Relaxed point defects in In3NaSe3 (Pnnm)

Each is one defect in a periodic cell, named by the atoms that it adds and removes. Nearby atoms may have rearranged, and its site needn't be the most stable one. Unless it was free, the lattice is the bulk crystal's, which may come from another functional.

One In vacancy (In35Na12Se36, charge +1), relaxed in r2SCAN+rVV10:
83
Lattice="0 0 -12.164 0 -12.324 0 -14.9519 0 0" pbc="T T T"
Se -3.268 -10.883 -12.162
Se -8.668 -10.352 -12.16
In -10.611 -4.265 -12.163
In -14.601 -7.957 -12.146
Se -14.141 -4.496 -10.361
Se -3.462 -4.497 -10.378
Se -1.465 -7.972 -10.262
Se -5.825 -7.851 -10.308
In -6.993 -10.42 -10.169
In -7.909 -1.841 -10.172
Na -13.8 -1.659 -10.238
In -10.252 -0.381 -10.168
In -4.741 -11.996 -10.05
Na -1.141 -10.89 -10.109
In -11.842 -10.404 -10.15
Se -10.917 -7.922 -10.147
Se -8.784 -4.458 -10.121
In -3.115 -1.919 -10.069
Na -6.034 -4.711 -8.332
In -14.677 -7.971 -8.159
In -12.313 -6.517 -8.239
Se -11.603 -1.74 -8.156
Se -13.714 -10.555 -8.138
Se -3.374 -10.569 -8.108
Se -8.65 -10.381 -8.136
In -4.256 -8.078 -8.086
In -10.699 -4.222 -8.14
Se -6.282 -1.874 -8.116
Se -1.231 -1.723 -8.067
Na -8.823 -7.532 -8.002
In -2.69 -5.781 -8.009
In -0.378 -4.34 -8.046
In -4.691 -11.913 -6.07
Na -1.189 -10.982 -6.069
In -7.035 -10.479 -6.076
In -11.892 -10.361 -6.076
Se -1.299 -8.096 -6.073
Se -6.147 -7.874 -6.094
Se -11.116 -7.839 -6.081
Se -13.589 -4.355 -6.085
Se -8.926 -4.436 -6.079
Se -4.118 -4.338 -6.082
In -7.949 -1.855 -6.089
In -3.119 -1.892 -6.086
Na -13.76 -1.483 -6.104
In -10.29 -0.363 -6.092
Na -8.827 -7.484 -4.174
In -2.686 -5.763 -4.153
In -4.256 -8.062 -4.108
In -0.372 -4.322 -4.116
Se -6.285 -1.85 -4.059
Se -1.225 -1.708 -4.108
Se -3.369 -10.551 -4.044
Se -13.713 -10.543 -4.015
Se -8.655 -10.341 -4.024
In -14.68 -7.956 -3.989
In -10.701 -4.209 -4.023
Se -11.616 -1.73 -4.027
In -12.314 -6.502 -3.933
Na -6.054 -4.678 -3.849
In -4.742 -11.977 -2.105
In -3.113 -1.899 -2.104
Na -1.141 -10.834 -2.04
In -11.839 -10.394 -2.008
In -6.997 -10.404 -1.991
Se -10.919 -7.911 -2.021
Se -8.788 -4.454 -2.045
In -7.915 -1.833 -2.008
In -10.256 -0.373 -2.026
Se -1.474 -7.905 -1.864
Se -5.831 -7.836 -1.886
Na -13.81 -1.626 -1.946
Se -14.12 -4.471 -1.812
Se -3.462 -4.478 -1.791
Se -13.699 -10.576 -0.002
In -3.881 -8.385 -0.024
Na -8.658 -7.482 -0.002
In -12.266 -6.518 -0.002
Na -5.794 -4.826 -0.003
In -1.18 -4.268 -0.014
Se -6.221 -1.943 -0.011
Se -11.558 -1.796 -0.011
Se -1.343 -1.573 -0.002

One In vacancy (In35Na12Se36, charge -1), relaxed in r2SCAN+rVV10:
83
Lattice="0 0 -12.164 0 -12.324 0 -14.9519 0 0" pbc="T T T"
Se -3.362 -10.568 -12.154
Se -8.698 -10.429 -12.16
In -14.574 -7.955 -12.158
Se -14.18 -4.491 -10.362
Se -3.484 -4.429 -10.368
In -4.696 -11.824 -10.164
Na -1.187 -10.886 -10.165
In -11.812 -10.412 -10.155
Se -10.875 -7.938 -10.155
In -7.883 -1.814 -10.168
Na -13.812 -1.666 -10.229
In -10.24 -0.393 -10.172
In -7.044 -10.381 -10.13
Se -1.276 -8.011 -10.137
Se -8.78 -4.422 -10.146
In -3.178 -1.839 -10.068
Se -6.27 -7.751 -10.045
Na -6.104 -4.794 -8.337
In -12.206 -6.578 -8.155
Se -11.587 -1.778 -8.167
Se -13.64 -10.592 -8.109
Se -8.729 -10.535 -8.104
Se -3.398 -10.516 -8.097
In -4.391 -8.055 -8.141
In -14.559 -7.994 -8.124
Na -8.647 -7.655 -8.125
In -10.657 -4.253 -8.145
Se -6.251 -1.923 -8.127
Se -1.261 -1.71 -8.065
In -2.716 -5.815 -8.038
In -0.412 -4.346 -8.045
In -4.694 -11.905 -6.069
Na -1.195 -10.928 -6.064
In -7.073 -10.541 -6.079
In -11.789 -10.408 -6.078
Se -1.227 -8.07 -6.074
Se -10.908 -7.906 -6.086
Se -6.189 -7.929 -6.092
Se -8.877 -4.475 -6.084
Se -4.134 -4.362 -6.084
Se -13.618 -4.306 -6.089
In -7.902 -1.921 -6.087
In -3.148 -1.907 -6.082
Na -13.752 -1.439 -6.106
In -10.236 -0.426 -6.103
Se -3.405 -10.502 -4.051
Na -8.651 -7.654 -4.052
In -2.714 -5.809 -4.125
In -0.405 -4.347 -4.124
Se -1.25 -1.71 -4.107
Se -13.639 -10.584 -4.046
Se -8.727 -10.536 -4.049
In -14.56 -7.988 -4.027
In -4.402 -8.041 -4.034
In -12.206 -6.575 -4.019
In -10.659 -4.247 -4.024
Se -6.255 -1.924 -4.046
Se -11.594 -1.772 -4.025
Na -6.113 -4.793 -3.835
Se -6.286 -7.734 -2.136
In -3.175 -1.827 -2.107
In -4.696 -11.812 -1.982
Na -1.189 -10.874 -1.985
In -11.807 -10.408 -2.004
In -7.043 -10.369 -2.026
Se -1.282 -7.992 -2.01
Se -10.873 -7.934 -2.016
Se -8.785 -4.426 -2.02
In -7.886 -1.817 -2.005
Na -13.814 -1.664 -1.956
In -10.242 -0.393 -2.033
Se -14.167 -4.492 -1.811
Se -3.487 -4.419 -1.805
Se -13.668 -10.58 -0.001
In -3.869 -7.728 -0.003
Na -8.617 -7.552 -0.004
In -12.24 -6.534 -0.005
Na -5.833 -4.834 -0.005
In -10.615 -4.262 0
In -1.215 -4.219 -0.012
Se -6.196 -1.926 -0.007
Se -11.569 -1.798 -0.012
Se -1.352 -1.526 -0.002

One In vacancy (In35Na12Se36, charge -3), relaxed in r2SCAN+rVV10:
83
Lattice="0 0 -12.164 0 -12.324 0 -14.9519 0 0" pbc="T T T"
Se -3.369 -10.52 -12.162
In -1.091 -4.842 -12.161
In -10.708 -4.244 -12.156
In -4.661 -11.865 -10.204
Na -1.222 -11.012 -10.202
In -11.838 -10.395 -10.153
Se -10.941 -7.911 -10.172
Se -8.825 -4.414 -10.154
Se -3.977 -4.411 -10.191
In -3.192 -1.928 -10.162
In -7.922 -1.811 -10.157
Na -13.833 -1.718 -10.242
In -7.005 -10.398 -10.148
Se -1.288 -8.137 -10.087
Se -6.312 -7.768 -10.052
Se -13.754 -4.511 -10.143
In -10.267 -0.375 -10.146
Na -6.213 -4.722 -8.271
In -4.406 -8.049 -8.15
In -12.282 -6.508 -8.19
Se -13.637 -10.627 -8.087
Se -8.719 -10.543 -8.132
Se -3.425 -10.535 -8.1
In -14.555 -8.041 -8.096
Na -8.712 -7.664 -8.144
In -2.816 -5.739 -8.145
In -0.415 -4.401 -8.128
In -10.66 -4.255 -8.107
Se -11.6 -1.771 -8.136
Se -6.289 -1.85 -8.12
Se -1.298 -1.752 -8.113
In -4.712 -11.919 -6.076
Na -1.229 -10.895 -6.076
In -7.088 -10.543 -6.083
In -11.745 -10.384 -6.081
Se -1.249 -8.052 -6.079
Se -10.907 -7.907 -6.087
Se -6.214 -7.941 -6.095
Se -8.805 -4.451 -6.075
Se -13.727 -4.352 -6.085
Se -4.139 -4.377 -6.086
In -7.927 -1.866 -6.089
In -3.159 -1.925 -6.089
Na -13.794 -1.498 -6.093
In -10.27 -0.426 -6.096
Se -13.638 -10.628 -4.077
Se -3.431 -10.531 -4.06
In -14.558 -8.041 -4.062
Se -6.286 -1.844 -4.06
Se -1.3 -1.756 -4.065
Se -8.719 -10.549 -4.031
In -4.417 -8.046 -4.031
Na -8.714 -7.669 -4.036
In -12.275 -6.52 -3.995
In -2.821 -5.74 -4.026
In -0.419 -4.405 -4.042
In -10.66 -4.259 -4.043
Se -11.596 -1.773 -4.048
Na -6.218 -4.719 -3.895
Se -1.293 -8.145 -2.069
Se -6.326 -7.762 -2.133
In -4.662 -11.861 -1.952
In -11.841 -10.398 -2.012
In -7.007 -10.394 -2.016
Se -10.939 -7.916 -2
Se -13.767 -4.516 -2.023
Se -8.826 -4.412 -1.999
Se -3.976 -4.413 -1.977
In -3.195 -1.929 -2.016
In -7.921 -1.81 -2.022
In -10.265 -0.375 -2.049
Na -1.225 -11.025 -1.949
Na -13.831 -1.723 -1.95
Se -13.684 -10.579 0
Se -8.697 -10.474 0.001
In -14.677 -7.949 0
Na -8.689 -7.606 -0.007
In -3.81 -7.567 -0.007
In -12.356 -6.496 -0.012
Na -6.104 -4.809 -0.002
Se -6.26 -1.888 -0.008
Se -11.593 -1.752 -0.012
Se -1.321 -1.798 -0.009

One In vacancy (In35Na12Se36, charge -2, atomic moments summing to 0.6 μB), loosely relaxed in r2SCAN+rVV10:
83
Lattice="0 0 -12.164 0 -12.324 0 -14.9519 0 0" pbc="T T T"
Se -3.36 -10.571 -12.158
Se -8.706 -10.478 -12.161
In -10.662 -4.267 -12.162
Se -3.764 -4.442 -10.268
In -4.684 -11.866 -10.184
Na -1.211 -10.935 -10.17
In -11.842 -10.412 -10.153
Se -10.916 -7.936 -10.158
Se -13.973 -4.496 -10.237
In -7.919 -1.824 -10.162
Na -13.841 -1.672 -10.237
In -10.271 -0.394 -10.162
In -7.031 -10.407 -10.137
Se -1.298 -8.048 -10.122
Se -6.3 -7.781 -10.055
Se -8.816 -4.429 -10.142
In -3.194 -1.906 -10.112
Na -6.137 -4.741 -8.351
In -12.262 -6.554 -8.169
Se -11.62 -1.777 -8.154
Se -13.659 -10.613 -8.101
Se -8.739 -10.548 -8.12
Se -3.42 -10.534 -8.103
In -4.409 -8.061 -8.143
In -14.58 -8.024 -8.111
Na -8.681 -7.666 -8.131
In -2.796 -5.772 -8.088
In -0.433 -4.378 -8.069
In -10.685 -4.256 -8.129
Se -6.292 -1.883 -8.12
Se -1.295 -1.738 -8.084
In -4.715 -11.919 -6.075
Na -1.231 -10.932 -6.074
In -7.095 -10.548 -6.083
In -11.786 -10.396 -6.08
Se -1.256 -8.08 -6.077
Se -10.916 -7.909 -6.086
Se -6.216 -7.947 -6.095
Se -8.881 -4.469 -6.079
Se -4.168 -4.371 -6.086
Se -13.678 -4.335 -6.084
In -7.942 -1.907 -6.09
In -3.169 -1.923 -6.086
Na -13.794 -1.471 -6.096
In -10.274 -0.428 -6.102
Se -13.66 -10.612 -4.06
Se -3.427 -10.527 -4.055
In -2.799 -5.772 -4.082
In -0.434 -4.383 -4.096
Se -6.296 -1.878 -4.059
Se -1.294 -1.743 -4.088
Se -8.737 -10.552 -4.042
In -4.423 -8.055 -4.036
In -14.58 -8.023 -4.045
Na -8.684 -7.665 -4.043
In -12.258 -6.557 -4.006
In -10.685 -4.256 -4.03
Se -11.616 -1.774 -4.036
Na -6.147 -4.737 -3.826
Se -6.316 -7.774 -2.129
In -3.2 -1.904 -2.065
In -4.684 -11.86 -1.968
Na -1.217 -10.931 -1.981
In -11.842 -10.412 -2.008
In -7.033 -10.403 -2.024
Se -1.303 -8.041 -2.034
Se -10.914 -7.937 -2.011
Se -8.816 -4.431 -2.017
In -7.921 -1.825 -2.015
Na -13.836 -1.675 -1.958
In -10.271 -0.394 -2.038
Se -13.973 -4.5 -1.93
Se -3.777 -4.44 -1.911
Se -13.699 -10.588 -0.001
In -14.63 -7.955 0.001
In -3.878 -7.686 -0.009
Na -8.666 -7.613 -0.004
In -12.293 -6.531 -0.008
Na -5.994 -4.834 -0.005
In -1.105 -4.562 -0.001
Se -6.245 -1.918 -0.008
Se -11.595 -1.791 -0.012
Se -1.347 -1.744 -0.008

One Se vacancy (In36Na12Se35, charge +2), relaxed in r2SCAN+rVV10:
83
Lattice="0 0 -12.164 0 -12.324 0 -14.9519 0 0" pbc="T T T"
Se -13.721 -10.609 -12.159
Se -3.384 -10.55 -12.152
In -2.745 -5.796 -12.161
Na -6.27 -4.653 -12.162
In -10.649 -4.27 -12.154
In -4.587 -12.049 -10.22
In -11.854 -10.419 -10.171
Se -10.813 -7.989 -10.184
Se -6.255 -7.924 -10.17
Se -8.751 -4.396 -10.152
In -7.901 -1.776 -10.181
In -10.309 -0.427 -10.185
Na -1.197 -10.832 -10.085
Se -1.257 -7.984 -10.123
Se -13.702 -4.351 -10.124
Se -4.086 -4.425 -10.135
In -3.048 -2.027 -10.136
Na -13.781 -1.492 -10.12
In -6.87 -10.551 -9.801
Se -13.65 -10.609 -8.125
Se -3.5 -10.554 -8.122
Se -8.786 -10.423 -8.11
In -14.522 -7.99 -8.123
In -4.366 -8.043 -8.106
Na -8.67 -7.548 -8.097
In -12.151 -6.579 -8.133
In -2.767 -5.749 -8.086
Na -6.294 -4.608 -8.108
In -0.39 -4.361 -8.088
In -10.592 -4.248 -8.118
Se -11.528 -1.757 -8.142
Se -6.256 -1.746 -8.139
Se -1.286 -1.738 -8.097
In -4.762 -11.946 -6.066
Na -1.295 -10.857 -6.069
In -7.103 -10.477 -6.081
In -11.83 -10.395 -6.081
Se -1.225 -8.007 -6.086
Se -10.861 -7.937 -6.083
Se -6.227 -7.874 -6.087
Se -8.755 -4.404 -6.075
Se -4.117 -4.379 -6.081
Se -13.658 -4.316 -6.087
In -3.163 -1.918 -6.087
In -7.896 -1.794 -6.083
Na -13.724 -1.435 -6.085
In -10.248 -0.373 -6.088
In -4.355 -8.049 -4.077
Na -8.671 -7.556 -4.072
In -2.765 -5.75 -4.074
Na -6.301 -4.612 -4.054
In -0.388 -4.362 -4.082
Se -1.285 -1.74 -4.075
Se -13.658 -10.606 -4.042
Se -3.507 -10.565 -4.012
Se -8.774 -10.432 -4.038
In -14.528 -7.988 -4.047
In -12.158 -6.579 -4.042
In -10.596 -4.25 -4.03
Se -11.526 -1.757 -4.027
Se -6.255 -1.75 -4.031
In -6.852 -10.539 -2.355
Na -1.195 -10.833 -2.058
Na -13.776 -1.494 -2.052
In -11.865 -10.422 -1.992
Se -10.826 -7.993 -1.989
Se -1.26 -7.987 -2.038
Se -6.246 -7.909 -2.01
Se -13.703 -4.355 -2.045
Se -8.756 -4.4 -1.997
Se -4.086 -4.43 -2.03
In -3.049 -2.03 -2.042
In -7.903 -1.781 -1.993
In -10.305 -0.422 -1.989
In -4.6 -12.065 -1.89
In -4.366 -8.076 -0.002
In -14.562 -7.986 -0.001
Na -8.66 -7.438 -0.015
In -12.173 -6.615 -0.003
In -0.378 -4.393 0
Se -11.626 -1.821 -0.003
Se -6.189 -1.801 -0.007
Se -1.259 -1.779 -0.006

One Se vacancy (In36Na12Se35, charge -2), relaxed in r2SCAN+rVV10:
83
Lattice="0 0 -12.164 0 -12.324 0 -14.9519 0 0" pbc="T T T"
Se -13.646 -10.587 -12.16
Se -3.425 -10.503 -12.162
In -14.516 -7.976 -12.157
In -2.792 -5.71 -12.16
In -10.599 -4.249 -12.155
Na -8.62 -7.733 -12.143
In -12.152 -6.567 -12.146
In -7.582 -10.55 -10.572
Na -1.263 -10.885 -10.159
Se -10.801 -7.967 -10.157
Se -6.219 -7.928 -10.157
In -7.803 -1.856 -10.152
Na -13.755 -1.493 -10.162
In -10.14 -0.383 -10.177
In -4.969 -11.774 -10.135
In -11.777 -10.432 -10.143
Se -1.223 -8 -10.136
Se -8.744 -4.468 -10.139
Se -13.717 -4.355 -10.143
Se -4.058 -4.354 -10.122
In -3.199 -1.761 -10.147
Se -11.478 -1.749 -8.179
Se -13.636 -10.613 -8.139
Se -3.421 -10.508 -8.117
In -4.378 -8.055 -8.139
In -14.5 -8.001 -8.13
Na -8.619 -7.788 -8.12
In -12.147 -6.565 -8.104
In -2.789 -5.732 -8.108
Na -6.257 -4.773 -8.139
In -0.412 -4.326 -8.098
In -10.584 -4.247 -8.129
Se -6.212 -1.91 -8.083
Se -1.224 -1.701 -8.087
Se -8.763 -10.626 -8.032
In -4.679 -11.889 -6.067
Na -1.229 -10.875 -6.09
In -7.081 -10.551 -6.052
In -11.782 -10.419 -6.067
Se -1.175 -8.018 -6.08
Se -10.843 -7.929 -6.081
Se -6.216 -7.9 -6.08
Se -8.768 -4.493 -6.071
Se -13.66 -4.331 -6.089
Se -4.074 -4.341 -6.074
In -7.891 -1.893 -6.083
In -3.08 -1.868 -6.076
Na -13.698 -1.449 -6.119
In -10.136 -0.319 -6.127
Se -8.793 -10.61 -4.093
In -4.334 -8.039 -4.052
In -2.76 -5.722 -4.055
In -0.396 -4.303 -4.063
Se -6.232 -1.871 -4.066
Se -1.225 -1.69 -4.074
Se -13.622 -10.597 -3.991
Se -3.395 -10.505 -4.043
In -14.493 -7.991 -4.038
Na -8.62 -7.769 -4.046
In -12.139 -6.564 -4.046
Na -6.252 -4.736 -3.995
In -10.599 -4.234 -4.028
Se -11.497 -1.74 -4.031
In -4.976 -11.733 -2.035
Na -1.254 -10.87 -1.993
In -11.764 -10.415 -1.993
Se -10.801 -7.953 -1.989
Se -1.205 -7.979 -2.025
Se -6.172 -7.821 -2.044
Se -13.702 -4.352 -2.021
Se -8.765 -4.413 -2.021
Se -4.031 -4.346 -2.046
In -7.817 -1.799 -1.995
In -3.231 -1.749 -2.014
Na -13.762 -1.491 -2.018
In -10.192 -0.404 -2.037
In -7.536 -10.383 -1.614
In -4.34 -8.048 -0.001
Na -6.225 -4.903 -0.021
In -0.441 -4.271 -0.005
Se -6.159 -2.026 -0.007
Se -11.532 -1.783 -0.003
Se -1.209 -1.646 -0.007

One Se vacancy (In36Na12Se35, charge -4), loosely relaxed in r2SCAN+rVV10:
83
Lattice="0 0 -12.164 0 -12.324 0 -14.9519 0 0" pbc="T T T"
In -0.564 -4.287 -12.124
In -10.649 -4.223 -12.132
Se -6.222 -1.973 -12.134
Se -11.535 -1.734 -12.132
Se -1.177 -1.622 -12.018
In -4.678 -11.775 -10.594
Na -1.361 -11.119 -10.622
In -11.786 -10.399 -10.193
Se -1.253 -8.238 -10.2
Se -10.888 -7.91 -10.18
In -7.134 -10.51 -10.065
Se -6.419 -7.726 -10.058
Se -13.719 -4.413 -10.123
Se -8.839 -4.392 -10.096
Se -4.077 -4.398 -10.123
In -7.865 -1.789 -10.128
Na -13.767 -1.551 -10.093
In -10.208 -0.36 -10.089
In -3.198 -1.845 -10.013
Se -3.449 -10.528 -8.315
In -14.551 -8.063 -8.177
In -4.436 -8.067 -8.206
Na -6.286 -4.733 -8.189
Se -13.602 -10.629 -8.125
Na -8.697 -7.604 -8.115
In -12.229 -6.563 -8.15
In -2.831 -5.763 -8.121
In -0.436 -4.379 -8.092
In -10.659 -4.247 -8.066
Se -6.232 -1.855 -8.1
Se -11.543 -1.758 -8.051
Se -8.892 -10.466 -8.037
Se -1.181 -1.751 -8.018
Na -1.318 -10.84 -6.258
In -4.674 -11.87 -6.242
In -11.705 -10.431 -6.158
In -7.093 -10.558 -6.114
Se -1.234 -7.997 -6.142
Se -10.884 -7.924 -6.078
Se -6.231 -7.917 -6.135
Se -8.783 -4.46 -6.065
Se -13.732 -4.404 -6.051
Se -4.082 -4.345 -6.088
In -7.843 -1.868 -6.044
In -3.08 -1.86 -6.04
Na -13.772 -1.511 -5.989
In -10.197 -0.436 -5.952
Se -3.508 -10.52 -4.175
Se -13.608 -10.568 -4.13
In -4.397 -8.056 -4.092
In -14.576 -7.976 -4.075
In -12.233 -6.532 -4.09
Se -1.211 -1.657 -4.062
Na -8.668 -7.8 -4.025
In -2.853 -5.716 -4
In -10.621 -4.255 -4.002
In -0.477 -4.301 -4.016
Se -6.185 -1.922 -4.027
Se -11.556 -1.775 -3.964
Se -8.5 -10.632 -3.921
Na -6.271 -4.832 -3.895
Na -1.048 -11.108 -2.519
Se -6.344 -7.611 -2.188
In -11.784 -10.406 -2.082
Se -1.277 -8.205 -2.059
Se -10.903 -7.913 -2.055
Se -13.758 -4.367 -1.994
Se -8.795 -4.411 -1.967
Se -4.04 -4.323 -2.018
In -7.826 -1.809 -2.011
In -3.479 -1.538 -1.976
In -10.137 -0.324 -1.967
In -6.611 -10.563 -1.871
Na -13.792 -1.535 -1.877
In -3.741 -10.915 -1.039
Se -13.616 -10.591 -0.056
Se -8.719 -10.534 -0.053
In -14.575 -7.997 -0.058
Na -8.663 -7.713 -0.09
Na -6.193 -4.901 -0.06
In -4.463 -8.274 -0.045
In -12.247 -6.523 -0.032
In -2.884 -5.87 -0.035

One Se vacancy (In36Na12Se35, charge +1, atomic moments summing to 0.6 μB), relaxed in r2SCAN+rVV10:
83
Lattice="0 0 -12.164 0 -12.324 0 -14.9519 0 0" pbc="T T T"
Se -13.697 -10.59 -12.158
Se -3.429 -10.537 -12.152
In -2.751 -5.747 -12.156
Na -6.261 -4.771 -12.157
In -10.645 -4.255 -12.159
In -7.145 -10.505 -10.498
In -11.814 -10.412 -10.168
Se -10.816 -7.966 -10.183
Se -6.22 -7.898 -10.197
In -7.883 -1.807 -10.183
In -10.261 -0.409 -10.172
In -4.727 -11.955 -10.133
Na -1.236 -10.848 -10.111
Se -1.237 -7.985 -10.12
Se -13.706 -4.353 -10.125
Se -8.771 -4.407 -10.146
Se -4.071 -4.391 -10.129
In -3.12 -1.926 -10.14
Na -13.77 -1.495 -10.127
Se -8.648 -10.551 -8.25
Se -13.61 -10.594 -8.119
Se -3.491 -10.543 -8.115
In -4.402 -8.059 -8.125
In -14.505 -7.99 -8.12
Na -8.635 -7.706 -8.137
In -12.144 -6.564 -8.123
In -2.782 -5.767 -8.095
Na -6.285 -4.641 -8.122
In -0.411 -4.357 -8.099
In -10.593 -4.232 -8.11
Se -6.236 -1.767 -8.148
Se -11.501 -1.734 -8.129
Se -1.284 -1.739 -8.1
In -4.749 -11.938 -6.062
Na -1.269 -10.88 -6.064
In -7.109 -10.509 -6.081
In -11.771 -10.372 -6.08
Se -1.208 -8.019 -6.091
Se -10.814 -7.92 -6.084
Se -6.24 -7.894 -6.084
Se -8.759 -4.373 -6.074
Se -4.105 -4.38 -6.08
Se -13.684 -4.329 -6.085
In -3.15 -1.912 -6.085
In -7.861 -1.782 -6.085
Na -13.725 -1.449 -6.086
In -10.192 -0.334 -6.093
In -14.513 -7.987 -4.053
In -12.153 -6.56 -4.057
In -2.786 -5.768 -4.051
In -0.416 -4.357 -4.073
Se -1.282 -1.738 -4.068
Se -13.618 -10.591 -4.049
Se -3.487 -10.55 -4.022
In -4.4 -8.066 -4.047
Na -8.642 -7.709 -4.031
Na -6.284 -4.649 -4.038
In -10.6 -4.23 -4.039
Se -6.229 -1.771 -4.03
Se -11.495 -1.729 -4.042
Se -8.646 -10.558 -3.902
Na -13.761 -1.493 -2.054
In -4.727 -11.959 -1.99
Na -1.231 -10.836 -2.024
In -11.827 -10.413 -1.994
Se -10.832 -7.968 -1.993
Se -1.237 -7.978 -2.042
Se -6.221 -7.896 -1.978
Se -13.71 -4.353 -2.049
Se -8.771 -4.407 -2.01
Se -4.074 -4.395 -2.026
In -3.12 -1.93 -2.03
In -7.877 -1.811 -1.99
In -10.249 -0.397 -2.007
In -7.154 -10.515 -1.655
In -14.553 -7.974 0
In -4.322 -8.048 -0.006
Na -8.639 -7.568 -0.011
In -12.177 -6.588 -0.005
In -0.391 -4.344 -0.002
Se -6.186 -1.889 -0.003
Se -11.596 -1.8 -0.01
Se -1.273 -1.735 -0.003

One Se vacancy (In36Na12Se35, charge -1, atomic moments summing to 0.6 μB), relaxed in r2SCAN+rVV10:
83
Lattice="0 0 -12.164 0 -12.324 0 -14.9519 0 0" pbc="T T T"
Se -13.66 -10.585 -12.153
Se -3.405 -10.516 -12.16
In -14.532 -7.972 -12.157
Na -8.627 -7.726 -12.156
In -2.78 -5.72 -12.159
In -10.612 -4.258 -12.159
In -12.166 -6.574 -12.149
In -7.383 -10.525 -10.573
In -11.773 -10.426 -10.151
Se -10.81 -7.963 -10.163
Se -6.208 -7.92 -10.172
In -7.831 -1.83 -10.167
Na -13.761 -1.476 -10.156
In -10.191 -0.408 -10.175
In -4.881 -11.824 -10.135
Na -1.253 -10.872 -10.143
Se -1.221 -7.996 -10.123
Se -8.754 -4.438 -10.14
Se -4.064 -4.36 -10.123
Se -13.717 -4.34 -10.136
In -3.191 -1.81 -10.143
Se -11.49 -1.744 -8.154
Se -13.604 -10.603 -8.122
Se -8.714 -10.593 -8.144
Se -3.442 -10.523 -8.115
In -4.381 -8.06 -8.13
In -14.499 -7.996 -8.121
Na -8.62 -7.752 -8.129
In -12.147 -6.563 -8.101
In -2.789 -5.743 -8.104
Na -6.273 -4.717 -8.132
In -0.418 -4.336 -8.102
In -10.592 -4.243 -8.126
Se -6.227 -1.85 -8.108
Se -1.262 -1.715 -8.099
In -4.723 -11.901 -6.069
Na -1.247 -10.876 -6.083
In -7.113 -10.536 -6.063
In -11.757 -10.395 -6.067
Se -1.182 -8.018 -6.082
Se -10.822 -7.921 -6.076
Se -6.22 -7.901 -6.079
Se -8.773 -4.439 -6.075
Se -4.086 -4.357 -6.076
Se -13.677 -4.327 -6.09
In -3.12 -1.88 -6.082
In -7.875 -1.847 -6.082
Na -13.722 -1.448 -6.111
In -10.157 -0.332 -6.12
In -2.774 -5.74 -4.054
In -0.41 -4.325 -4.069
Se -6.231 -1.844 -4.055
Se -1.26 -1.711 -4.069
Se -13.606 -10.589 -4.022
Se -8.728 -10.569 -3.99
Se -3.423 -10.521 -4.041
In -4.359 -8.055 -4.046
In -14.5 -7.985 -4.043
Na -8.622 -7.726 -4.03
In -12.145 -6.563 -4.043
Na -6.269 -4.718 -4.014
In -10.609 -4.231 -4.033
Se -11.5 -1.734 -4.044
In -4.878 -11.812 -2.025
Na -1.248 -10.849 -2.004
In -11.781 -10.42 -1.991
Se -10.822 -7.959 -1.987
Se -1.214 -7.974 -2.033
Se -6.19 -7.876 -2.008
Se -13.715 -4.351 -2.032
Se -8.768 -4.414 -2.022
Se -4.049 -4.358 -2.041
In -7.838 -1.805 -1.997
In -3.197 -1.806 -2.02
Na -13.766 -1.49 -2.041
In -10.21 -0.407 -2.03
In -7.36 -10.471 -1.598
In -4.321 -8.055 0.001
Na -6.235 -4.87 -0.013
In -0.427 -4.297 -0.001
Se -6.179 -1.993 -0.007
Se -11.558 -1.797 -0.011
Se -1.253 -1.684 -0.004

One Se vacancy (In36Na12Se35, charge -3, atomic moments summing to 0.5 μB), loosely relaxed in r2SCAN+rVV10:
83
Lattice="0 0 -12.164 0 -12.324 0 -14.9519 0 0" pbc="T T T"
In -0.518 -4.293 -12.132
In -10.637 -4.229 -12.128
Se -6.221 -1.978 -12.135
Se -11.537 -1.746 -12.128
Se -1.201 -1.627 -12.035
Na -1.375 -11.09 -10.567
In -4.689 -11.922 -10.472
In -11.781 -10.412 -10.178
Se -1.269 -8.206 -10.199
Se -10.881 -7.921 -10.172
Se -6.263 -7.848 -10.183
In -7.091 -10.524 -10.147
Se -13.715 -4.38 -10.12
Se -8.81 -4.417 -10.09
Se -4.082 -4.417 -10.106
In -7.864 -1.806 -10.123
Na -13.775 -1.509 -10.091
In -10.218 -0.389 -10.078
In -3.145 -1.914 -10.039
Se -3.447 -10.581 -8.267
In -14.565 -8.065 -8.169
In -4.382 -8.103 -8.233
Na -8.645 -7.643 -8.186
In -12.228 -6.579 -8.158
Se -13.612 -10.628 -8.12
Se -8.794 -10.496 -8.089
In -2.81 -5.788 -8.098
Na -6.281 -4.682 -8.13
In -0.427 -4.396 -8.089
In -10.655 -4.265 -8.065
Se -11.546 -1.774 -8.056
Se -6.22 -1.811 -8.095
Se -1.224 -1.774 -8.026
Na -1.325 -10.844 -6.19
Se -6.2 -7.911 -6.176
In -4.685 -11.895 -6.127
In -7.071 -10.532 -6.111
In -11.724 -10.431 -6.145
Se -1.242 -8.004 -6.124
Se -10.868 -7.933 -6.109
Se -8.779 -4.442 -6.06
Se -4.074 -4.359 -6.076
Se -13.73 -4.389 -6.049
In -3.089 -1.88 -6.02
In -7.839 -1.848 -6.043
Na -13.774 -1.504 -5.995
In -10.201 -0.433 -5.991
Se -13.611 -10.583 -4.116
In -14.555 -7.987 -4.085
In -4.398 -8.028 -4.099
Na -8.681 -7.722 -4.073
In -12.213 -6.544 -4.11
Se -8.568 -10.576 -3.969
Se -3.536 -10.505 -4.034
In -2.838 -5.701 -3.983
In -0.459 -4.297 -4.012
In -10.626 -4.248 -4.008
Se -6.182 -1.878 -4.021
Se -11.554 -1.769 -3.989
Se -1.222 -1.65 -4.041
Na -6.284 -4.794 -3.9
Na -1.105 -11.055 -2.452
Se -6.374 -7.6 -2.214
In -11.789 -10.408 -2.067
Se -1.241 -8.166 -2.053
Se -10.904 -7.916 -2.063
Se -13.734 -4.355 -1.996
Se -8.8 -4.384 -1.977
Se -4.048 -4.299 -2.012
In -7.83 -1.781 -2.007
In -3.441 -1.557 -1.976
In -10.174 -0.351 -1.973
In -6.787 -10.487 -1.931
Na -13.766 -1.514 -1.901
In -4.103 -11.045 -1.02
In -4.318 -8.25 -0.236
Na -8.667 -7.667 -0.097
Na -6.209 -4.896 -0.054
Se -13.622 -10.592 -0.039
Se -8.759 -10.501 -0.041
In -14.558 -7.992 -0.037
In -12.225 -6.532 -0.029
In -2.859 -5.815 -0.027
